Relaxed structures from a DFT study of a free-standing (110) film of 4 cation layers cut from rutile (P42/mnm) GeO2; at +2% biaxial strain, bare

They can include metastable forms, forms that only their symmetry keeps from distorting, and reference structures, such as a clean host or a free molecule. Many lattices were held, and may come from another functional. Learned potentials proposed many of the starting structures, and made any amorphous part.

A bulk crystal (GeO2), relaxed in r2SCAN+rVV10 with the lattice of the film's plane held:
{"group": "Cmmm", "cell": {"a": 6.188, "b": 6.353, "c": 2.932}, "sites": [["Ge", "2a", 0, 0, 0], ["Ge", "2c", 0, 0.5, 0.5], ["O", "4g", 0.1936, 0.5, 0], ["O", "4j", 0, 0.1934, 0.5]]}

A film (8 Ge and 16 O atoms), relaxed in r2SCAN+rVV10:
24
Lattice="2.9321 0 0 0 6.353 0 0 0 25.8" pbc="T T F"
O 2.917 3.179 6.987
Ge 1.451 3.178 8.044
O 1.452 1.174 8.122
O 1.452 5.183 8.124
Ge 2.918 0.002 8.403
O 2.918 3.179 9.406
O 2.917 0.005 10.207
O 1.451 1.939 11.344
Ge 2.917 3.181 11.251
O 1.451 4.424 11.342
Ge 1.451 0.006 11.448
O 2.917 0.005 12.606
O 2.917 3.183 13.194
Ge 1.451 3.183 14.352
Ge 2.917 0.006 14.549
O 1.451 1.248 14.457
O 1.451 5.116 14.457
O 2.917 3.182 15.594
O 2.917 0.005 16.394
Ge 2.917 3.18 17.397
O 1.451 2.009 17.677
O 1.451 4.352 17.677
Ge 1.451 0.003 17.756
O 2.917 0.004 18.813
